Relaxed crystal structures

AlO(OH) (R3m), no spin, relaxed in r2SCAN+rVV10:
{"group": "R3m", "cell": {"a": 2.849, "c": 13.313}, "sites": [["Al", "3a", 0, 0, 0], ["O", "3a", 0, 0, 0.4117], ["O", "3a", 0, 0, 0.6009], ["H", "3a", 0, 0, 0.4893]]}
